Relaxed structures: Fm-3m CaF2(110) on Fm-3m ThO2(110)

1 cell of CaF2(110) on 1 of ThO2(110), with [1-10] along [1-10]; the film is strained by +3.0% and +3.0% in the plane and −2.7% along its normal. The learned potential PET-MAD placed the film on the substrate, for up to three pairs of terminations. DFT then relaxed up to 6 Å on each side of the interface, with the rest of the substrate held and the rest of the film rigid, and the same atoms of each slab alone.

The interface (10 Ca, 20 F, 20 O and 10 Th atoms), relaxed in r2SCAN+rVV10:
60
Lattice="3.9524 0 0 0 5.5896 0 0 0 50.4" pbc="T T F"
O 0 1.472 6.938
O 0 4.104 6.941
Th 1.982 2.789 7.044
Th 0.002 5.585 8.715
O 1.979 1.411 8.84
O 1.977 4.168 8.841
O 3.951 1.395 10.815
Th 1.978 2.793 10.834
O 3.952 4.188 10.813
Th 0 0 12.784
O 1.976 1.397 12.784
O 1.976 4.192 12.784
O 0 1.397 14.76
Th 1.976 2.795 14.76
O 0 4.192 14.76
Th 0 0 16.736
O 1.976 1.397 16.736
O 1.976 4.192 16.736
O 0 1.397 18.713
Th 1.976 2.795 18.713
O 0 4.192 18.713
Th 0.001 0.001 20.672
O 1.976 1.397 20.687
O 1.976 4.193 20.688
O 0 1.393 22.663
Th 1.977 2.796 22.701
O 0 4.198 22.663
Th 0.002 0.002 24.561
O 1.976 1.371 24.621
O 1.976 4.223 24.621
Ca 1.977 2.796 26.52
F 0.001 1.412 26.622
F 0.001 4.184 26.622
Ca 0.001 0.002 28.51
F 1.977 1.375 28.469
F 1.977 4.215 28.469
F 0.001 1.422 30.35
Ca 1.977 2.796 30.334
F 0.001 4.172 30.35
Ca 0.001 0.001 32.214
F 1.977 1.378 32.214
F 1.978 4.214 32.214
F 0.001 1.419 34.08
Ca 1.977 2.796 34.081
F 0.001 4.173 34.081
Ca 0.001 0.001 35.947
F 1.977 1.378 35.947
F 1.978 4.214 35.947
F 0.001 1.419 37.813
Ca 1.977 2.796 37.814
F 0.001 4.173 37.814
Ca 0 0.001 39.649
F 1.977 1.381 39.691
F 1.978 4.211 39.692
F 0.006 1.428 41.521
F 0.005 4.165 41.523
Ca 1.979 2.796 41.64
Ca 0.002 0.001 43.242
F 1.979 1.293 43.425
F 1.978 4.298 43.432

The strained slab of Fm-3m CaF2(110) alone (10 Ca and 20 F atoms), relaxed in r2SCAN+rVV10:
30
Lattice="3.9524 0 0 0 5.5896 0 0 0 30.24" pbc="T T F"
F 0.005 1.504 6.722
F 0.006 4.091 6.723
Ca 1.982 2.797 6.886
Ca 0.005 0.003 8.5
F 1.981 1.373 8.609
F 1.982 4.222 8.609
F 0.005 1.418 10.445
F 0.005 4.176 10.444
Ca 1.981 2.797 10.482
Ca 0.004 0.002 12.319
F 1.981 1.379 12.319
F 1.981 4.215 12.319
F 0.005 1.42 14.186
Ca 1.98 2.797 14.186
F 0.004 4.174 14.186
Ca 0.004 0.002 16.052
F 1.981 1.379 16.052
F 1.981 4.215 16.052
F 0.005 1.42 17.919
Ca 1.98 2.797 17.919
F 0.004 4.174 17.919
Ca 0.004 0.002 19.754
F 1.98 1.382 19.796
F 1.981 4.212 19.797
F 0.009 1.429 21.627
F 0.009 4.166 21.628
Ca 1.983 2.797 21.745
Ca 0.005 0.002 23.348
F 1.982 1.294 23.53
F 1.982 4.299 23.538
